Relaxed point defects in Cs3Na2SnP3 (Cmce)

Each is one defect in a periodic cell, named by the atoms that it adds and removes. Nearby atoms may have rearranged, and its site needn't be the most stable one. Unless it was free, the lattice is the bulk crystal's, which may come from another functional.

Na in place of one P atom (Cs24Na17P23Sn8, charge +1, atomic moments summing to 0.3 μB), relaxed in r2SCAN+rVV10:
72
Lattice="-10.1476 3.4042 0 0 13.6166 0 0 6.8083 -16.1477" pbc="T T T"
Na -8.518 10.225 -16.104
Na -5.172 10.22 -16.12
Sn -8.38 13.619 -16.132
Na -4.976 13.622 -16.112
Na -8.537 17.013 -16.121
Na -5.156 16.995 -16.071
Sn -1.774 17.008 -16.124
Sn -8.377 20.434 -16.116
Na -1.629 20.43 -16.128
Na -4.969 20.455 -16.083
P -0.012 11.595 -14.791
P -0.006 18.394 -14.78
P -3.198 8.725 -14.664
P -6.947 12.136 -14.654
P -6.947 18.922 -14.661
P -3.186 15.505 -14.641
Cs -6.758 8.688 -13.322
Cs -3.43 12.095 -13.316
Cs -6.768 15.493 -13.293
Cs -3.402 18.902 -13.333
Cs -0.001 8.327 -13.247
Cs -10.125 18.541 -13.218
Cs -0.024 4.912 -11.053
Cs -3.381 8.617 -11.052
Cs -0.089 11.753 -11.078
Cs -6.786 12.063 -11
Cs -3.322 15.54 -11.001
Cs -6.759 18.873 -10.963
P -3.232 5.278 -9.584
P -6.988 8.666 -9.645
P -6.991 15.485 -9.562
P -0.119 8.158 -9.533
P -3.283 12.115 -9.51
P -0.038 14.946 -9.426
Na -4.854 9.977 -8.312
Na -8.706 13.654 -8.29
Na -5.01 13.932 -8.294
Sn -8.411 10.216 -8.176
Na -8.562 6.811 -8.137
Na -5.204 6.772 -8.125
Sn -1.834 6.79 -8.114
Na -1.69 10.179 -8.11
Sn -1.792 13.598 -8.053
Sn -8.385 17.016 -8.083
Na -1.661 17.003 -8.078
Na -4.992 17.079 -8.102
P -0.032 5.43 -6.774
P -10.121 15.608 -6.727
P -3.242 8.287 -6.588
P -3.194 15.096 -6.55
P -6.975 18.55 -6.639
Na -6.537 11.868 -6.428
Cs -3.385 4.919 -5.212
Cs -6.82 8.189 -5.242
Cs -0.064 8.628 -5.143
Cs -3.02 11.708 -5.073
Cs -6.752 15.435 -5.076
Cs -0.004 15.509 -5.112
Cs -0.008 5.279 -2.909
Cs -6.73 4.957 -2.753
Cs -3.471 8.337 -2.798
Cs -3.424 15.109 -2.797
Cs -10.09 15.509 -2.842
Cs -6.666 11.731 -2.544
P -3.213 4.895 -1.479
P -6.952 8.303 -1.46
P -3.198 11.705 -1.421
P -6.941 15.138 -1.418
P 0.001 2.025 -1.341
P -0.001 8.84 -1.343
Sn -1.783 3.407 0.002
Na -1.64 6.802 -0.003

Na in place of one P atom (Cs24Na17P23Sn8, charge -1, atomic moments summing to 0.2 μB), relaxed in r2SCAN+rVV10:
72
Lattice="-10.1476 3.4042 0 0 13.6166 0 0 6.8083 -16.1477" pbc="T T T"
Na -5.172 17.038 -16.128
P -0.003 11.611 -14.867
P -10.146 21.824 -14.82
P -3.233 8.737 -14.744
P -6.919 12.127 -14.735
P -3.195 15.532 -14.655
P -6.949 18.948 -14.656
Cs -0.004 8.297 -13.522
Cs -6.825 8.721 -13.311
Cs -3.344 12.07 -13.331
Cs -6.764 15.464 -13.291
Cs -3.372 18.93 -13.277
Cs -10.144 18.649 -13.209
Cs -10.146 15.453 -11.135
Cs -3.627 8.625 -10.939
Cs -6.511 12.032 -10.915
Cs -3.421 15.514 -10.876
Cs -6.722 18.9 -10.865
Cs -10.141 8.284 -10.819
Na -0.005 8.406 -9.913
P -3.307 5.218 -9.523
P -6.859 8.635 -9.498
P -3.185 12.105 -9.541
P -6.946 15.476 -9.548
P -10.138 18.429 -9.331
Sn -1.88 6.926 -8.113
Sn -8.291 10.331 -8.105
Sn -8.36 16.973 -8.051
Na -5.188 6.745 -7.99
Na -8.487 6.838 -7.972
Na -1.82 10.184 -7.958
Na -5.132 13.547 -7.982
Na -8.342 13.596 -7.968
Sn -1.769 13.591 -8.049
Na -4.987 16.963 -8.033
Na -1.653 17.06 -7.992
Na -4.994 10.127 -7.934
P -0.007 5.482 -6.765
P -10.146 15.546 -6.748
P -3.177 15.068 -6.553
P -6.962 18.436 -6.541
P -3.337 8.254 -6.387
P -6.819 11.698 -6.399
Cs -3.366 4.935 -5.262
Cs -6.816 8.345 -5.225
Cs -3.399 11.7 -5.152
Cs -6.703 15.104 -5.175
Cs -0.006 8.618 -5.146
Cs -10.145 18.877 -5.149
Cs -10.14 8.701 -2.989
Cs -0.004 12.053 -2.982
Cs -6.712 4.959 -2.893
Cs -3.405 15.142 -2.864
Cs -3.422 8.336 -2.829
Cs -6.744 11.713 -2.815
P -3.203 4.919 -1.525
P -6.936 8.331 -1.487
P -3.205 11.715 -1.47
P -6.95 15.108 -1.505
P -10.144 5.442 -1.387
P -0.003 8.85 -1.353
Na -8.499 3.406 -0.085
Na -5.184 3.417 -0.05
Sn -1.792 3.427 -0.059
Na -1.65 13.621 -0.055
Sn -8.353 6.827 -0.049
Na -4.959 6.828 -0.012
Na -1.632 6.828 -0.036
Na -8.511 10.235 -0.008
Sn -1.787 10.223 -0.001
Sn -8.364 13.622 -0.013
Na -4.983 13.625 -0.002

Na in place of one Sn atom (Cs24Na17P24Sn7, charge -3), relaxed in r2SCAN+rVV10:
72
Lattice="-10.1476 3.4042 0 0 13.6166 0 0 6.8083 -16.1477" pbc="T T T"
Na -1.773 10.206 -16.137
Na -8.512 17.01 -16.111
Na -1.651 20.539 -16.082
Na -4.962 20.447 -16.05
P -10.135 21.795 -14.821
P -6.936 12.137 -14.661
P -3.195 15.513 -14.7
P -9.955 15.128 -14.64
P -6.957 18.918 -14.648
P -3.401 8.542 -14.391
Cs -3.344 11.97 -13.461
Cs -6.678 15.456 -13.366
Cs -0.065 8.43 -13.3
Cs -6.765 8.709 -13.343
Cs -0.008 15.079 -13.274
Cs -3.455 18.861 -13.29
Cs -10.145 8.373 -11.095
Cs -6.753 12.078 -11.003
Cs -10.13 15.136 -11.043
Cs -3.379 15.478 -11.002
Cs -6.761 18.91 -10.971
Cs -3.404 8.686 -10.913
P -3.201 12.132 -9.564
P -6.931 15.518 -9.551
P -3.185 5.29 -9.538
P -6.951 8.719 -9.539
P -10.134 11.59 -9.421
P -0.001 14.996 -9.435
Na -8.525 6.818 -8.084
Na -5.165 6.814 -8.073
Sn -1.776 6.809 -8.074
Sn -8.362 10.215 -8.064
Na -4.965 10.217 -8.074
Na -1.631 10.216 -8.099
Na -8.505 13.617 -8.067
Na -5.173 13.607 -8.076
Sn -1.783 13.616 -8.079
Sn -8.365 17.015 -8.087
Na -4.954 17.016 -8.073
Na -1.632 17.011 -8.052
P -10.143 8.839 -6.717
P -10.141 15.641 -6.725
P -3.189 8.326 -6.613
P -6.942 11.71 -6.575
P -3.196 15.095 -6.583
P -6.947 18.522 -6.64
Cs -3.415 4.942 -5.224
Cs -6.794 8.305 -5.17
Cs -3.361 11.748 -5.157
Cs -6.71 15.161 -5.163
Cs -0.009 8.664 -5.064
Cs -10.122 18.892 -5.098
Cs -6.73 4.958 -2.854
Cs -0.095 5.178 -2.863
Cs -3.47 8.361 -2.852
Cs -10.124 15.571 -2.86
Cs -6.715 11.696 -2.795
Cs -3.315 15.277 -2.687
P -3.384 5.071 -1.736
P -9.961 5.289 -1.471
P -6.988 8.361 -1.503
P -3.195 11.732 -1.469
P -6.911 15.042 -1.51
P -10.145 12.236 -1.359
Na -1.668 6.688 -0.057
Na -5.024 6.782 -0.11
Na -8.429 3.418 -0.04
Na -5.052 3.421 -0.003
Sn -8.473 6.817 -0.004
Na -5.175 10.205 -0.009
Sn -1.777 10.213 -0.011
Sn -8.356 13.596 -0.008

Na in place of one Sn atom (Cs24Na17P24Sn7, charge -2, atomic moments summing to 0.4 μB), relaxed in r2SCAN+rVV10:
72
Lattice="-10.1476 3.4042 0 0 13.6166 0 0 6.8083 -16.1477" pbc="T T T"
Na -8.5 17.015 -16.105
Na -4.972 20.415 -16.11
Na -1.629 20.506 -16.118
P -10.135 21.793 -14.817
P -6.937 12.131 -14.657
P -3.202 15.522 -14.691
P -9.958 15.121 -14.641
P -6.938 18.933 -14.638
P -3.4 8.577 -14.482
Cs -3.355 12.027 -13.396
Cs -0.013 8.409 -13.279
Cs -6.816 8.713 -13.323
Cs 0 15.084 -13.255
Cs -6.692 15.459 -13.349
Cs -3.423 18.872 -13.324
Cs -10.145 8.357 -11.072
Cs -6.747 12.092 -10.979
Cs -10.123 15.138 -11.037
Cs -3.384 15.484 -10.972
Cs -6.762 18.9 -10.954
Cs -3.406 8.693 -10.907
P -3.202 12.128 -9.565
P -6.93 15.517 -9.553
P -3.191 5.297 -9.545
P -6.946 8.719 -9.546
P -10.138 11.586 -9.419
P -10.146 18.397 -9.425
Na -8.52 6.818 -8.08
Na -5.172 6.813 -8.073
Sn -1.777 6.808 -8.073
Sn -8.358 10.215 -8.066
Na -4.969 10.22 -8.065
Na -1.626 10.216 -8.091
Na -8.504 13.618 -8.07
Na -5.172 13.609 -8.073
Sn -1.783 13.617 -8.077
Sn -8.356 17.016 -8.083
Na -4.96 17.014 -8.079
Na -1.631 17.012 -8.057
P -10.145 8.842 -6.719
P -10.14 15.646 -6.73
P -3.192 8.32 -6.608
P -6.942 11.711 -6.577
P -3.198 15.102 -6.581
P -6.94 18.523 -6.63
Cs -3.429 4.935 -5.226
Cs -6.795 8.306 -5.18
Cs -3.364 11.751 -5.181
Cs -6.718 15.156 -5.179
Cs -10.146 12.081 -5.078
Cs -10.116 18.902 -5.101
Cs -6.78 4.955 -2.859
Cs -0.056 5.21 -2.878
Cs -10.118 15.557 -2.883
Cs -3.445 8.353 -2.825
Cs -6.733 11.693 -2.815
Cs -3.311 15.221 -2.755
P -3.398 5.029 -1.661
P -9.971 5.292 -1.471
P -6.99 8.356 -1.516
P -3.194 11.715 -1.479
P -6.914 15.044 -1.515
P 0 8.827 -1.349
Na -5.043 6.81 -0.082
Na -8.44 3.413 -0.049
Na -5.137 3.406 -0.002
Na -1.709 3.415 -0.005
Na -1.659 6.709 -0.024
Sn -8.464 6.816 -0.008
Na -5.178 10.206 -0.01
Sn -1.773 10.21 -0.008
Sn -8.349 13.597 -0.006

Sn in place of one P atom (Cs24Na16P23Sn9, charge -1), loosely relaxed in r2SCAN+rVV10:
72
Lattice="-10.1476 3.4042 0 0 13.6166 0 0 6.8083 -16.1477" pbc="T T T"
Na -5.17 17.032 -16.141
P -10.145 15.014 -14.841
P 0.001 18.401 -14.818
P -3.231 8.735 -14.72
P -6.917 12.134 -14.714
P -3.197 15.532 -14.658
P -6.947 18.939 -14.657
Cs -0.002 8.306 -13.438
Cs -6.792 8.718 -13.282
Cs -3.379 12.091 -13.293
Cs -6.767 15.49 -13.286
Cs -3.356 18.939 -13.273
Cs -10.145 18.548 -13.204
Cs -0.002 11.859 -11.051
Cs -10.143 8.214 -10.972
Cs -3.468 8.675 -10.926
Cs -6.674 12.075 -10.915
Cs -3.436 15.515 -10.879
Cs -6.714 18.903 -10.875
Sn -0.001 8.277 -9.692
P -3.272 5.224 -9.515
P -6.872 8.636 -9.514
P -3.215 12.151 -9.537
P -6.941 15.542 -9.532
P -0.005 15.006 -9.374
Sn -1.827 6.807 -8.095
Sn -8.316 10.211 -8.09
Na -8.506 6.815 -8.026
Na -5.174 6.768 -8.024
Na -4.962 10.172 -8.029
Na -1.685 10.247 -8.015
Na -5.176 13.598 -8.03
Sn -1.785 13.623 -8.041
Na -8.467 13.652 -8.016
Sn -8.373 17.02 -8.04
Na -4.99 17.004 -8.025
Na -1.641 17.028 -8.027
P -10.143 8.836 -6.72
P -0.006 12.269 -6.667
P -3.252 8.268 -6.509
P -6.881 11.681 -6.516
P -3.207 15.103 -6.546
P -6.96 18.494 -6.536
Cs -3.371 4.937 -5.254
Cs -6.773 8.332 -5.247
Cs -3.404 11.716 -5.213
Cs -10.144 12.063 -5.193
Cs -6.738 15.119 -5.211
Cs -0.006 15.53 -5.127
Cs -10.138 8.711 -2.959
Cs -0.004 12.079 -2.953
Cs -6.734 4.939 -2.866
Cs -3.402 8.334 -2.861
Cs -3.4 15.138 -2.85
Cs -6.752 11.717 -2.849
P -3.2 4.915 -1.511
P -6.936 8.324 -1.492
P -3.206 11.705 -1.483
P -6.948 15.104 -1.497
P -10.144 5.438 -1.365
P 0 8.837 -1.36
Na -8.504 3.402 -0.04
Na -5.18 3.417 -0.035
Sn -1.787 3.422 -0.03
Sn -8.355 6.821 -0.029
Na -4.961 6.826 -0.01
Na -1.633 6.818 -0.017
Na -8.507 10.227 -0.007
Sn -1.782 10.214 -0.004
Sn -8.366 13.615 -0.008
Na -4.981 13.619 0.001
Na -1.645 13.617 -0.038

Sn in place of one Cs atom (Cs23Na16P24Sn9, charge +1), relaxed in r2SCAN+rVV10:
72
Lattice="-10.1476 3.4042 0 0 13.6166 0 0 6.8083 -16.1477" pbc="T T T"
Na -5.125 10.269 -16.113
Sn -1.925 17.029 -16.076
Na -1.637 20.494 -16.09
Na -4.819 20.712 -15.833
P -6.902 18.858 -15.176
P -10.1 15.027 -14.885
P -0.052 18.402 -14.811
P -6.957 12.04 -14.664
P -3.137 8.818 -14.55
P -3.227 15.504 -14.588
Cs -6.811 8.702 -13.268
Cs -6.832 15.44 -13.313
Cs -10.04 18.46 -13.284
Cs -10.113 11.791 -13.159
Cs -3.367 12.126 -13.241
Cs -3.376 18.889 -13.185
Cs -0.033 4.888 -10.97
Cs -0.014 11.735 -10.993
Cs -3.373 8.703 -10.876
Cs -6.701 12.098 -10.881
Cs -3.382 15.492 -10.86
Cs -6.695 18.897 -10.863
P -6.955 8.675 -9.629
P -3.175 12.11 -9.557
P -6.941 15.55 -9.607
P -3.222 5.31 -9.527
P -0.036 8.173 -9.466
P -10.139 18.389 -9.438
Sn -8.374 10.202 -8.163
Na -8.535 13.626 -8.161
Na -8.491 6.809 -8.061
Sn -1.784 6.822 -8.064
Na -4.963 10.179 -8.139
Na -5.159 13.634 -8.143
Sn -1.766 13.595 -8.059
Sn -8.354 17.015 -8.075
Na -4.975 16.995 -8.055
Na -1.629 17.005 -8.072
Na -5.175 6.832 -8.018
Na -1.625 10.217 -8.001
P -10.134 8.839 -6.764
P -6.935 11.728 -6.791
P -10.12 15.639 -6.722
P -3.177 8.317 -6.558
P -3.198 15.089 -6.591
P -6.926 18.501 -6.6
Cs -3.417 4.928 -5.287
Cs -6.772 14.946 -5.252
Cs -6.778 8.583 -5.168
Cs -3.71 11.733 -5.225
Cs -10.126 18.911 -5.198
Cs -9.96 12.053 -5.103
Cs -6.75 4.861 -2.956
Cs 0.001 5.216 -3.014
Cs -0.14 12.144 -3.038
Cs -3.45 8.339 -2.937
Cs -3.391 15.186 -2.925
Sn -6.146 12.206 -1.73
P -3.193 4.873 -1.506
P -6.917 8.132 -1.543
P -6.869 14.922 -1.514
P -0.018 1.972 -1.358
P -0.226 8.953 -1.409
P -3.387 11.852 -1.425
Na -8.538 10.15 -0.36
Sn -8.578 13.638 -0.115
Na -8.517 3.388 -0.014
Sn -1.753 3.424 -0.009
Sn -8.353 6.733 -0.032
Na -4.978 6.678 -0.014
Na -1.678 6.809 -0.041
Na -5.2 9.876 -0.043

Sn in place of one Na atom (Cs24Na15P24Sn9, charge +3), relaxed in r2SCAN+rVV10:
72
Lattice="-10.1476 3.4042 0 0 13.6166 0 0 6.8083 -16.1477" pbc="T T T"
Na -8.62 10.201 -16.146
Sn -5.252 10.209 -16.145
Sn -1.723 10.182 -16.142
Na -1.575 13.645 -16.1
Sn -8.354 20.449 -15.991
P -3.474 8.893 -14.759
P -6.792 11.916 -14.779
P -10.082 14.883 -14.835
P -0.009 18.447 -14.76
P -3.16 15.51 -14.707
P -6.899 18.942 -14.638
Cs -6.732 15.49 -13.255
Cs -3.333 12.189 -13.182
Cs -3.393 18.845 -13.214
Cs -0.036 8.269 -13.145
Cs -6.818 8.617 -13.083
Cs -10.134 18.565 -13.116
Cs -10.144 15.134 -10.963
Cs -0.009 4.893 -10.92
Cs -3.453 8.706 -10.825
Cs -6.702 12.079 -10.838
Cs -3.396 15.51 -10.848
Cs -6.734 18.903 -10.829
P -3.201 5.317 -9.554
P -3.203 12.112 -9.553
P -6.945 15.51 -9.584
P -6.943 8.726 -9.516
P -10.144 11.583 -9.44
P -0.002 14.99 -9.416
Na -8.518 6.816 -8.071
Na -5.172 6.804 -8.073
Sn -1.778 6.814 -8.077
Sn -8.375 10.223 -8.055
Na -1.627 10.203 -8.076
Na -8.517 13.621 -8.083
Na -5.17 13.611 -8.076
Sn -1.781 13.614 -8.08
Sn -8.37 17.006 -8.095
Na -4.979 17.008 -8.118
Na -1.635 17.017 -8.073
Na -4.976 10.219 -8.042
P -0.006 5.441 -6.712
P -10.144 15.645 -6.731
P -3.201 8.3 -6.591
P -6.951 11.725 -6.582
P -3.21 15.113 -6.61
P -6.941 18.504 -6.63
Cs -3.441 4.912 -5.336
Cs -6.727 8.337 -5.32
Cs -3.399 11.726 -5.312
Cs -6.714 15.141 -5.312
Cs -0.001 8.725 -5.191
Cs -0.006 15.504 -5.227
Cs -6.804 4.984 -3.083
Cs -0.077 5.321 -3.003
Cs -3.346 15.051 -3.001
Cs -10.096 15.505 -3.003
Cs -3.368 8.376 -2.927
Cs -6.743 11.756 -2.906
P -6.939 8.28 -1.527
P -3.176 11.709 -1.51
P -0.054 1.996 -1.372
P -3.451 4.716 -1.363
P -6.765 15.344 -1.362
P -10.031 12.331 -1.326
Sn -8.337 6.764 -0.149
Na -4.941 6.907 -0.003
Na -8.455 10.226 -0.004
Na -5.138 10.216 -0.019
Sn -1.76 10.239 -0.008
Na -4.96 13.513 -0.02
Na -1.697 13.585 -0.047

Sn in place of one Na atom (Cs24Na15P24Sn9, charge +1), relaxed in r2SCAN+rVV10:
72
Lattice="-10.1476 3.4042 0 0 13.6166 0 0 6.8083 -16.1477" pbc="T T T"
Na -8.516 10.181 -16.141
Na -4.945 13.686 -16.136
Na -1.603 13.66 -16.078
Sn -8.409 20.357 -16.133
P -3.33 8.858 -14.778
P -10.098 14.941 -14.773
P -0.025 18.389 -14.817
P -6.873 12.067 -14.669
P -3.219 15.541 -14.64
P -6.972 18.889 -14.646
Cs -6.786 8.629 -13.276
Cs -6.734 15.503 -13.264
Cs -3.407 18.898 -13.289
Cs -0.007 8.295 -13.228
Cs -3.373 12.162 -13.239
Cs -0.013 15.153 -13.159
Cs -10.146 8.316 -10.99
Cs -10.135 15.133 -10.987
Cs -3.432 8.713 -10.903
Cs -6.735 12.092 -10.891
Cs -3.406 15.516 -10.873
Cs -6.751 18.898 -10.887
P -3.202 5.309 -9.574
P -6.939 8.718 -9.56
P -3.196 12.124 -9.553
P -6.939 15.523 -9.553
P -10.146 11.586 -9.445
P -10.143 18.39 -9.405
Na -8.511 6.813 -8.075
Na -5.174 6.799 -8.086
Sn -1.787 6.812 -8.098
Sn -8.361 10.218 -8.083
Na -4.974 10.223 -8.07
Na -1.628 10.208 -8.079
Na -8.513 13.623 -8.075
Na -5.172 13.617 -8.07
Sn -1.779 13.617 -8.065
Sn -8.358 17.014 -8.068
Na -4.971 17.02 -8.074
Na -1.631 17.014 -8.072
P -0.001 5.443 -6.751
P -10.142 15.644 -6.719
P -3.207 8.303 -6.614
P -6.952 11.715 -6.591
P -3.201 15.115 -6.582
P -6.939 18.514 -6.589
Cs -3.393 4.931 -5.263
Cs -6.73 8.333 -5.279
Cs -3.397 11.717 -5.256
Cs -0.017 8.7 -5.159
Cs -6.731 15.131 -5.234
Cs -10.144 18.888 -5.154
Cs -10.111 8.692 -3.011
Cs -6.763 4.966 -2.935
Cs -3.417 8.353 -2.883
Cs -6.789 11.725 -2.866
Cs -3.354 15.112 -2.887
Cs -10.117 15.456 -2.935
P -6.936 8.289 -1.498
P -3.214 11.715 -1.491
P -3.142 4.987 -1.445
P -6.937 15.091 -1.403
P -10.133 5.43 -1.315
P -0.052 8.778 -1.347
Sn -5.14 3.431 -0.137
Sn -1.689 3.466 -0.022
Sn -8.311 6.797 -0.023
Na -8.519 10.186 -0.001
Na -5.182 10.214 -0.001
Sn -1.81 10.202 -0.008
Na -5.009 13.533 -0.011
Na -1.662 13.606 -0.03

Sn in place of one Na atom (Cs24Na15P24Sn9, charge +2, atomic moments summing to 0.5 μB), relaxed in r2SCAN+rVV10:
72
Lattice="-10.1476 3.4042 0 0 13.6166 0 0 6.8083 -16.1477" pbc="T T T"
Na -4.942 13.707 -16.137
Na -1.603 13.65 -16.091
Sn -8.379 20.399 -16.074
P -3.398 8.87 -14.771
P -10.087 14.921 -14.797
P -0.017 18.415 -14.793
P -6.834 11.991 -14.734
P -3.194 15.527 -14.662
P -6.934 18.916 -14.638
Cs -6.732 15.494 -13.266
Cs -3.405 18.871 -13.251
Cs -0.01 8.278 -13.196
Cs -6.804 8.62 -13.185
Cs -3.349 12.178 -13.216
Cs 0 15.158 -13.138
Cs -0.003 4.902 -10.957
Cs -10.139 15.135 -10.976
Cs -3.44 8.708 -10.867
Cs -6.714 12.085 -10.871
Cs -3.399 15.514 -10.865
Cs -6.745 18.9 -10.863
P -3.201 5.316 -9.56
P -3.197 12.12 -9.554
P -6.942 15.519 -9.565
P -6.941 8.726 -9.539
P -10.143 11.591 -9.453
P 0.001 14.992 -9.417
Na -8.514 6.815 -8.074
Na -5.174 6.801 -8.079
Sn -1.774 6.815 -8.089
Sn -8.374 10.221 -8.071
Na -4.972 10.224 -8.062
Na -1.626 10.206 -8.077
Na -8.516 13.622 -8.077
Na -5.169 13.614 -8.073
Sn -1.775 13.615 -8.072
Sn -8.371 17.01 -8.08
Na -4.974 17.015 -8.089
Na -1.632 17.016 -8.073
P -0.003 5.437 -6.726
P -10.145 15.64 -6.717
P -3.203 8.3 -6.606
P -6.951 11.717 -6.589
P -3.204 15.111 -6.596
P -6.942 18.508 -6.61
Cs -3.416 4.926 -5.296
Cs -6.726 8.334 -5.296
Cs -3.4 11.724 -5.279
Cs -6.721 15.137 -5.271
Cs -0.01 8.707 -5.176
Cs 0 15.495 -5.191
Cs -6.781 4.969 -3
Cs -0.024 5.303 -2.999
Cs -10.096 15.474 -2.962
Cs -3.395 8.362 -2.903
Cs -6.769 11.749 -2.875
Cs -3.355 15.087 -2.938
P -6.937 8.287 -1.514
P -3.196 11.707 -1.505
P -0.023 2.006 -1.356
P -3.283 4.86 -1.403
P -6.848 15.225 -1.371
P -10.131 12.244 -1.34
Sn -5.202 3.424 -0.071
Sn -8.328 6.781 -0.09
Na -8.583 3.387 -0.001
Sn -1.697 3.416 -0.003
Na -8.487 10.214 -0.002
Na -5.164 10.214 -0.004
Sn -1.79 10.216 -0.004
Na -4.978 13.518 -0.013
Na -1.682 13.591 -0.042
